Relaxed structures from a DFT study of these cases:
- dicarbonyl(methylcyclopentadienyl)(nitrosyl)molybdenum adsorbed on a full inhibitor layer of bis(dimethylamino)dimethylsilane (bound by SiMe2(NMe2)2 + H* → SiC4H12N* + C2H7N; 1.8 per nm²) on amorphous Al2O3 with 7.2 OH per nm²
- the reaction [C4H12NSi]* + Mo(MeCp)(CO)2(NO) → [C4H12NSi]Mo(MeCp)(CO)(NO)* + CO (Mo(MeCp)(CO)2(NO) = dicarbonyl(methylcyclopentadienyl)(nitrosyl)molybdenum) at a full inhibitor layer of bis(dimethylamino)dimethylsilane (bound by SiMe2(NMe2)2 + H* → SiC4H12N* + C2H7N; 1.8 per nm²) on amorphous Al2O3 with 7.2 OH per nm²
- the reaction Mo(MeCp)(CO)2(NO) → Mo(MeCp)(CO)(NO)* + CO (Mo(MeCp)(CO)2(NO) = dicarbonyl(methylcyclopentadienyl)(nitrosyl)molybdenum) at a full inhibitor layer of bis(dimethylamino)dimethylsilane (bound by SiMe2(NMe2)2 + H* → SiC4H12N* + C2H7N; 1.8 per nm²) on amorphous Al2O3 with 7.2 OH per nm²
- the reaction O-H* + Mo(MeCp)(CO)2(NO) → O-Mo(CO)2(NO)* + MeCpH (Mo(MeCp)(CO)2(NO) = dicarbonyl(methylcyclopentadienyl)(nitrosyl)molybdenum) at a full inhibitor layer of bis(dimethylamino)dimethylsilane (bound by SiMe2(NMe2)2 + H* → SiC4H12N* + C2H7N; 1.8 per nm²) on amorphous Al2O3 with 7.2 OH per nm²
- dicarbonyl(methylcyclopentadienyl)(nitrosyl)molybdenum adsorbed on a full inhibitor layer of bis(dimethylamino)dimethylsilane (bound by SiMe2(NMe2)2 + H* → SiC4H12N* + C2H7N; 1.8 per nm²), less one molecule per cell, on amorphous Al2O3 with 7.2 OH per nm²
- the reaction Mo(MeCp)(CO)2(NO) → Mo(MeCp)(CO)(NO)* + CO (Mo(MeCp)(CO)2(NO) = dicarbonyl(methylcyclopentadienyl)(nitrosyl)molybdenum) at a full inhibitor layer of bis(dimethylamino)dimethylsilane (bound by SiMe2(NMe2)2 + H* → SiC4H12N* + C2H7N; 1.8 per nm²), less one molecule per cell, on amorphous Al2O3 with 7.2 OH per nm²
- the reaction O-H* + Mo(MeCp)(CO)2(NO) → O-Mo(CO)2(NO)* + MeCpH (Mo(MeCp)(CO)2(NO) = dicarbonyl(methylcyclopentadienyl)(nitrosyl)molybdenum) at a full inhibitor layer of bis(dimethylamino)dimethylsilane (bound by SiMe2(NMe2)2 + H* → SiC4H12N* + C2H7N; 1.8 per nm²), less one molecule per cell, on amorphous Al2O3 with 7.2 OH per nm²
- the reaction [C4H12NSi]* + Mo(MeCp)(CO)2(NO) → [C4H12NSi]Mo(MeCp)(CO)(NO)* + CO (Mo(MeCp)(CO)2(NO) = dicarbonyl(methylcyclopentadienyl)(nitrosyl)molybdenum) at a full inhibitor layer of bis(dimethylamino)dimethylsilane (bound by SiMe2(NMe2)2 + H* → SiC4H12N* + C2H7N; 1.8 per nm²), less one molecule per cell, on amorphous Al2O3 with 7.2 OH per nm²

They can include metastable forms and reference structures, such as a clean host or a free molecule. Learned potentials proposed many of the starting structures, and made any amorphous part.

A slab (Al36C11H32MoN2O63Si), relaxed in r2SCAN+rVV10 with the first 52 atoms held:
146
Lattice="10.3634 0 0 -0.0736 10.699 0 0 0 30" pbc="T T F"
H 0.559 4.656 6
H 9.607 0.713 6.199
H 5.632 10.403 6.731
O 0.467 5.129 6.829
O 9.748 10.666 6.761
H 9.216 6.821 7.071
O 5.081 10.394 7.52
H 5.85 3.325 7.611
H 1.074 0.032 7.696
O 8.667 6.339 7.703
O 9.895 2.857 7.856
O 7.309 9.059 7.923
O 7.394 1.112 8.008
O 5.21 2.731 8.013
O 2.407 3.369 8.13
Al 9.449 4.684 8.081
Al 1.776 5.05 8.104
O 2.843 6.349 8.106
Al 8.641 10.293 8.097
O 1.708 0.529 8.281
Al 1.059 2.227 8.485
Al 5.694 1.061 8.626
O 7.882 4.029 8.639
O 9.609 8.793 8.656
Al 8.473 2.212 8.85
Al 5.698 9.097 8.78
Al 8.071 7.672 8.858
O 3.776 9.044 9.201
Al 3.864 3.176 9.336
O 0.419 4.942 9.326
O 9.387 0.712 9.424
Al 3.141 7.388 9.432
O 4.031 1.361 9.509
O 6.329 7.542 9.528
Al 2.936 10.63 9.5
O 5.972 10.427 9.972
Al 6.879 4.149 10.114
O 0.801 2.328 10.245
O 5.134 4.168 10.174
Al 10.305 8.272 10.16
O 1.593 7.613 10.329
O 9.011 7.104 10.36
O 7.605 2.534 10.503
O 2.728 4.054 10.619
Al 0.226 0.58 10.739
O 4.096 6.629 10.674
Al 0.954 4.024 10.781
O 1.936 10.629 10.955
O 7.274 5.504 11.122
Al 5.875 6.843 11.183
O 9.971 9.604 11.252
Al 4.009 4.947 11.604
Al 5.937 10.119 11.647
Al 8.877 5.945 11.711
O 10.04 4.551 11.946
Al 8.054 1.809 12.07
Al 1.975 7.272 12.088
O 9.779 1.33 12.215
O 6.386 8.418 12.181
O 4.417 10.523 12.48
O 6.981 0.522 12.558
O 2.46 5.646 12.561
O 5.232 5.969 12.622
O 4.537 3.548 12.744
O 0.243 7.468 12.695
Al 2.576 10.373 12.696
Al 10.067 9.168 12.912
O 2.752 8.515 13.059
O 7.696 3.095 13.208
O 2.323 1.435 13.31
O 8.616 5.986 13.52
O 0.908 10.219 13.522
Al 0.458 1.209 13.692
Al 3.507 2.597 13.814
Al 6.04 3.317 13.753
Al 9.608 4.382 13.796
Al 7.023 8.435 13.868
O 8.751 8.842 14.026
Al 5.253 0.182 14.073
O 0.265 2.912 14.349
Al 2.277 5.348 14.308
Al 5.143 6.099 14.332
Al 9.988 6.996 14.44
O 5.074 1.888 14.487
O 0.553 5.476 14.517
H 1.185 3.265 14.665
O 2.636 3.73 14.796
O 6.506 9.913 14.754
O 9.508 0.86 14.938
O 6.033 4.664 14.891
O 3.502 6.561 14.862
O 6.479 7.115 14.874
Al 2.84 8.325 14.944
O 3.732 10.033 14.881
O 0.985 8.034 15.164
O 8.658 4.14 15.355
Al 7.583 5.618 15.402
Al 8.104 10.481 15.414
Al 9.049 2.457 15.72
H 3.649 10.437 15.817
O 8.948 6.809 15.924
O 7.545 1.443 16.105
H 0.887 8.155 16.117
H 8.688 7.661 16.338
H 6.676 1.718 16.405
H 2.182 1.718 16.689
O 2.898 8.411 16.735
H 1.509 0.076 16.785
O 8.536 9.44 16.762
H 0.931 6.007 17.13
H 5.886 9.048 17.232
C 2.174 0.793 17.277
H 4.46 2.131 17.29
O 9.863 2.507 17.323
H 1.871 4.52 17.256
O 7.067 5.461 17.277
N 3.525 0.246 17.385
H 8.003 9.497 17.557
H 9.935 1.617 17.68
C 1.532 5.4 17.807
C 4.442 1.242 17.932
N 7.819 4.716 17.928
Si 3.548 9.251 17.933
H 5.45 0.832 18.002
H 2.415 5.984 18.082
C 5.352 8.857 18.168
H 1.749 1.036 18.262
H 5.467 7.791 18.383
H 4.155 1.568 18.942
Mo 9.038 3.849 18.853
C 0.739 5.002 19.005
H 5.823 9.419 18.98
H 9.684 6.696 19.314
H 1.509 9.218 19.34
H 1.605 3.018 19.527
C 2.572 9.021 19.504
C 7.791 2.544 19.613
C 10.065 5.741 19.649
C 0.915 3.811 19.775
H 2.659 7.995 19.869
O 7.025 1.858 20.154
H 2.919 9.685 20.301
C 9.601 5.005 20.781
C 0.017 3.814 20.857
H 8.845 5.313 21.485
H 10.269 3.034 21.595

A slab (Al36C6H24MoN2O64Si), relaxed in r2SCAN+rVV10 with the first 52 atoms held:
134
Lattice="10.3634 0 0 -0.0736 10.699 0 0 0 30" pbc="T T F"
H 0.559 4.656 6
H 9.607 0.713 6.199
H 5.632 10.403 6.731
O 0.467 5.129 6.829
O 9.748 10.666 6.761
H 9.216 6.821 7.071
O 5.081 10.394 7.52
H 5.85 3.325 7.611
H 1.074 0.032 7.696
O 8.667 6.339 7.703
O 9.895 2.857 7.856
O 7.309 9.059 7.923
O 7.394 1.112 8.008
O 5.21 2.731 8.013
O 2.407 3.369 8.13
Al 9.449 4.684 8.081
Al 1.776 5.05 8.104
O 2.843 6.349 8.106
Al 8.641 10.293 8.097
O 1.708 0.529 8.281
Al 1.059 2.227 8.485
Al 5.694 1.061 8.626
O 7.882 4.029 8.639
O 9.609 8.793 8.656
Al 8.473 2.212 8.85
Al 5.698 9.097 8.78
Al 8.071 7.672 8.858
O 3.776 9.044 9.201
Al 3.864 3.176 9.336
O 0.419 4.942 9.326
O 9.387 0.712 9.424
Al 3.141 7.388 9.432
O 4.031 1.361 9.509
O 6.329 7.542 9.528
Al 2.936 10.63 9.5
O 5.972 10.427 9.972
Al 6.879 4.149 10.114
O 0.801 2.328 10.245
O 5.134 4.168 10.174
Al 10.305 8.272 10.16
O 1.593 7.613 10.329
O 9.011 7.104 10.36
O 7.605 2.534 10.503
O 2.728 4.054 10.619
Al 0.226 0.58 10.739
O 4.096 6.629 10.674
Al 0.954 4.024 10.781
O 1.936 10.629 10.955
O 7.274 5.504 11.122
Al 5.875 6.843 11.183
O 9.971 9.604 11.252
Al 4.009 4.947 11.604
Al 8.882 5.941 11.717
Al 5.947 10.153 11.654
O 10.029 4.541 11.95
Al 8.094 1.828 12.071
Al 1.965 7.26 12.088
O 9.807 1.342 12.206
O 6.368 8.43 12.154
O 7.023 0.551 12.527
O 4.422 10.53 12.494
O 2.437 5.632 12.557
O 5.226 5.96 12.612
O 4.561 3.538 12.749
O 0.209 7.447 12.702
Al 2.578 10.353 12.697
Al 10.045 9.163 12.912
O 2.752 8.494 13.054
O 2.322 1.425 13.305
O 7.787 3.111 13.277
O 8.585 5.931 13.545
O 0.915 10.189 13.506
Al 0.477 1.179 13.682
Al 3.507 2.59 13.808
Al 6.065 3.296 13.767
Al 9.541 4.33 13.81
Al 6.978 8.452 13.837
O 8.698 8.882 13.994
Al 5.174 0.157 14.124
Al 2.248 5.325 14.306
Al 5.114 6.084 14.318
O 0.222 2.882 14.362
Al 10.002 6.958 14.445
O 5.078 1.882 14.496
O 0.52 5.424 14.529
H 1.142 3.247 14.681
O 6.462 9.914 14.728
O 2.607 3.706 14.778
O 3.479 6.53 14.848
O 6.437 7.127 14.821
O 9.515 0.789 14.878
O 6.05 4.665 14.877
O 3.657 10.042 14.887
Al 2.832 8.31 14.951
O 0.987 7.99 15.172
Al 7.554 5.683 15.352
Al 8.105 10.424 15.356
O 8.653 4.142 15.536
Al 9.109 2.351 15.692
O 8.907 6.855 15.867
H 3.566 10.455 15.86
O 7.571 1.389 16.071
H 0.917 8.028 16.139
H 6.689 1.667 16.323
H 8.673 7.715 16.305
H 2.086 1.673 16.626
O 2.933 8.368 16.727
O 8.495 9.347 16.681
H 1.415 0.041 16.829
H 4.38 2.125 17.178
O 9.933 2.536 17.235
O 6.929 5.74 17.245
N 3.465 0.231 17.319
C 2.102 0.777 17.255
H 5.904 9.087 17.335
H 8.256 9.574 17.58
C 4.395 1.239 17.824
H 5.407 0.834 17.855
Mo 9.277 4.147 17.937
N 7.866 5.247 17.892
Si 3.512 9.249 17.932
C 0.109 5.699 18.049
O 0.818 6.604 18.087
H 1.721 1.068 18.24
C 5.314 8.9 18.237
H 5.431 7.838 18.469
H 4.135 1.567 18.84
H 5.738 9.472 19.067
H 1.443 9.257 19.292
C 2.503 9.075 19.483
C 9.389 3.925 19.916
H 2.592 8.065 19.888
H 2.834 9.775 20.255
O 9.443 3.821 21.056

A slab (Al36C12H32MoN2O64Si), relaxed in r2SCAN+rVV10 with the first 52 atoms held:
148
Lattice="10.3634 0 0 -0.0736 10.699 0 0 0 30" pbc="T T F"
H 0.559 4.656 6
H 9.607 0.713 6.199
H 5.632 10.403 6.731
O 0.467 5.129 6.829
O 9.748 10.666 6.761
H 9.216 6.821 7.071
O 5.081 10.394 7.52
H 5.85 3.325 7.611
H 1.074 0.032 7.696
O 8.667 6.339 7.703
O 9.895 2.857 7.856
O 7.309 9.059 7.923
O 7.394 1.112 8.008
O 5.21 2.731 8.013
O 2.407 3.369 8.13
Al 9.449 4.684 8.081
Al 1.776 5.05 8.104
O 2.843 6.349 8.106
Al 8.641 10.293 8.097
O 1.708 0.529 8.281
Al 1.059 2.227 8.485
Al 5.694 1.061 8.626
O 7.882 4.029 8.639
O 9.609 8.793 8.656
Al 8.473 2.212 8.85
Al 5.698 9.097 8.78
Al 8.071 7.672 8.858
O 3.776 9.044 9.201
Al 3.864 3.176 9.336
O 0.419 4.942 9.326
O 9.387 0.712 9.424
Al 3.141 7.388 9.432
O 4.031 1.361 9.509
O 6.329 7.542 9.528
Al 2.936 10.63 9.5
O 5.972 10.427 9.972
Al 6.879 4.149 10.114
O 0.801 2.328 10.245
O 5.134 4.168 10.174
Al 10.305 8.272 10.16
O 1.593 7.613 10.329
O 9.011 7.104 10.36
O 7.605 2.534 10.503
O 2.728 4.054 10.619
Al 0.226 0.58 10.739
O 4.096 6.629 10.674
Al 0.954 4.024 10.781
O 1.936 10.629 10.955
O 7.274 5.504 11.122
Al 5.875 6.843 11.183
O 9.971 9.604 11.252
Al 4.009 4.947 11.604
Al 5.885 10.118 11.638
Al 8.887 5.929 11.691
O 10.039 4.537 11.93
Al 8.017 1.813 12.087
Al 2.005 7.258 12.097
O 9.741 1.309 12.225
O 6.38 8.457 12.195
O 4.39 10.53 12.502
O 6.882 0.551 12.583
O 2.497 5.649 12.609
O 5.25 5.959 12.602
O 0.284 7.439 12.666
Al 2.553 10.387 12.693
O 4.525 3.558 12.763
Al 10.096 9.131 12.892
O 2.745 8.536 13.079
O 7.641 3.117 13.181
O 2.316 1.411 13.335
O 8.608 5.934 13.491
O 0.882 10.211 13.553
Al 0.401 1.193 13.73
Al 3.496 2.588 13.825
Al 6.019 3.338 13.781
Al 9.665 4.351 13.781
Al 7.087 8.53 13.871
Al 5.366 0.246 14.023
O 8.834 8.62 13.966
O 0.301 2.911 14.323
Al 5.154 6.145 14.296
Al 2.263 5.37 14.394
Al 9.977 7.033 14.433
O 5.079 1.911 14.502
O 0.527 5.497 14.468
H 1.259 3.255 14.629
O 2.614 3.722 14.788
O 6.514 7.155 14.773
O 6.628 10.014 14.806
O 6.062 4.726 14.901
O 3.543 6.585 14.865
O 3.892 9.973 14.919
O 9.427 0.917 14.982
Al 2.874 8.32 14.954
Al 7.657 5.634 15.078
O 1.039 7.978 15.22
O 8.663 4.149 15.327
Al 8.094 0.014 15.704
Al 9.213 2.547 15.868
O 8.873 6.75 15.933
H 3.875 10.192 15.86
H 1.017 7.818 16.175
H 8.572 7.601 16.311
O 7.656 1.633 16.421
O 3.035 8.432 16.749
H 5.13 6.835 16.799
H 6.905 1.997 16.903
O 1.695 5.529 16.897
O 8.381 9.456 16.852
O 10.261 2.637 17.242
H 0.532 3.36 17.217
H 6.175 8.155 17.378
H 9.064 9.635 17.501
C 5.677 7.217 17.652
H 5.467 10.255 17.724
H 4.004 0.428 17.813
O 5.412 3.305 17.762
N 2.53 5.533 17.763
H 6.433 6.49 17.949
C 4.824 4.212 18.209
Si 3.547 8.712 18.231
C 4.52 10.323 18.269
O 8.092 4.722 18.499
C 9.174 4.871 18.783
N 4.71 7.399 18.76
Mo 3.617 5.407 19.162
H 1.559 9.735 19.17
H 1.339 2.556 19.298
H 4.754 10.658 19.282
H 1.472 7.977 19.38
C 2.135 8.842 19.435
H 2.956 1.864 19.455
H 6.095 8.697 19.734
C 2.174 2.41 19.984
C 5.475 7.821 19.954
H 6.134 7.007 20.266
H 0.931 5.055 20.415
C 2.695 3.705 20.515
H 2.46 8.965 20.47
C 1.959 4.91 20.709
H 1.823 1.775 20.805
H 4.799 8.058 20.777
H 4.817 3.233 21.008
C 4.005 3.945 21.027
C 2.801 5.878 21.33
C 4.074 5.262 21.526
H 2.508 6.864 21.652
H 4.943 5.719 21.974

A slab (Al36C11H32MoN2O63Si), relaxed in r2SCAN+rVV10 with the first 52 atoms held:
146
Lattice="10.3634 0 0 -0.0736 10.699 0 0 0 30" pbc="T T F"
H 0.559 4.656 6
H 9.607 0.713 6.199
H 5.632 10.403 6.731
O 0.467 5.129 6.829
O 9.748 10.666 6.761
H 9.216 6.821 7.071
O 5.081 10.394 7.52
H 5.85 3.325 7.611
H 1.074 0.032 7.696
O 8.667 6.339 7.703
O 9.895 2.857 7.856
O 7.309 9.059 7.923
O 7.394 1.112 8.008
O 5.21 2.731 8.013
O 2.407 3.369 8.13
Al 9.449 4.684 8.081
Al 1.776 5.05 8.104
O 2.843 6.349 8.106
Al 8.641 10.293 8.097
O 1.708 0.529 8.281
Al 1.059 2.227 8.485
Al 5.694 1.061 8.626
O 7.882 4.029 8.639
O 9.609 8.793 8.656
Al 8.473 2.212 8.85
Al 5.698 9.097 8.78
Al 8.071 7.672 8.858
O 3.776 9.044 9.201
Al 3.864 3.176 9.336
O 0.419 4.942 9.326
O 9.387 0.712 9.424
Al 3.141 7.388 9.432
O 4.031 1.361 9.509
O 6.329 7.542 9.528
Al 2.936 10.63 9.5
O 5.972 10.427 9.972
Al 6.879 4.149 10.114
O 0.801 2.328 10.245
O 5.134 4.168 10.174
Al 10.305 8.272 10.16
O 1.593 7.613 10.329
O 9.011 7.104 10.36
O 7.605 2.534 10.503
O 2.728 4.054 10.619
Al 0.226 0.58 10.739
O 4.096 6.629 10.674
Al 0.954 4.024 10.781
O 1.936 10.629 10.955
O 7.274 5.504 11.122
Al 5.875 6.843 11.183
O 9.971 9.604 11.252
Al 4.009 4.947 11.604
Al 5.886 10.118 11.638
Al 8.886 5.928 11.69
O 10.036 4.535 11.928
Al 8.018 1.814 12.087
Al 2.005 7.259 12.097
O 9.741 1.308 12.227
O 6.381 8.456 12.196
O 4.39 10.53 12.501
O 6.88 0.555 12.582
O 2.496 5.648 12.605
O 5.252 5.959 12.602
O 0.284 7.443 12.666
Al 2.553 10.387 12.694
O 4.528 3.558 12.763
Al 10.095 9.133 12.892
O 2.748 8.535 13.079
O 7.645 3.119 13.181
O 2.316 1.411 13.336
O 8.603 5.935 13.49
O 0.882 10.21 13.555
Al 0.401 1.193 13.735
Al 3.496 2.589 13.824
Al 6.021 3.337 13.782
Al 9.658 4.346 13.779
Al 7.085 8.526 13.873
Al 5.366 0.247 14.022
O 8.833 8.621 13.967
O 0.3 2.91 14.324
Al 5.155 6.141 14.296
Al 2.26 5.368 14.389
Al 9.979 7.033 14.43
O 5.079 1.911 14.502
O 0.523 5.495 14.453
H 1.252 3.254 14.632
O 2.618 3.724 14.787
O 6.51 7.154 14.782
O 6.627 10.011 14.803
O 6.064 4.723 14.904
O 3.544 6.578 14.86
O 3.89 9.975 14.918
O 9.429 0.919 14.99
Al 2.885 8.315 14.953
Al 7.659 5.635 15.079
O 1.05 7.975 15.225
O 8.662 4.148 15.331
Al 8.094 0.008 15.7
Al 9.206 2.547 15.884
O 8.876 6.752 15.929
H 3.882 10.187 15.86
H 1.03 7.787 16.174
H 8.577 7.602 16.309
O 7.642 1.624 16.411
O 3.084 8.409 16.747
O 1.661 5.556 16.838
H 6.901 1.961 16.924
H 5.2 6.71 16.877
O 8.374 9.45 16.852
O 10.245 2.629 17.262
H 0.439 3.412 17.288
H 6.264 7.992 17.507
H 9.058 9.63 17.499
N 2.485 5.55 17.714
H 5.603 10.104 17.667
H 4.201 0.376 17.807
C 5.71 7.08 17.759
O 5.372 3.284 17.876
H 6.416 6.322 18.107
Si 3.61 8.685 18.224
C 4.679 10.232 18.24
C 4.742 4.175 18.293
N 4.69 7.321 18.809
H 1.798 2.154 19.135
Mo 3.484 5.382 19.165
H 1.712 9.865 19.169
H 4.962 10.546 19.247
H 1.455 8.117 19.297
C 2.195 8.912 19.41
H 3.474 1.803 19.585
H 6.117 8.522 19.845
C 2.526 2.202 19.947
H 0.738 4.542 19.92
C 5.406 7.712 20.043
C 2.685 3.602 20.444
C 1.7 4.63 20.407
H 5.964 6.854 20.427
H 2.495 8.956 20.459
H 2.174 1.548 20.752
H 4.7 8.04 20.806
C 2.179 5.77 21.121
C 3.789 4.131 21.194
H 1.64 6.685 21.308
H 4.711 3.605 21.398
C 3.477 5.443 21.599
H 4.124 6.094 22.167
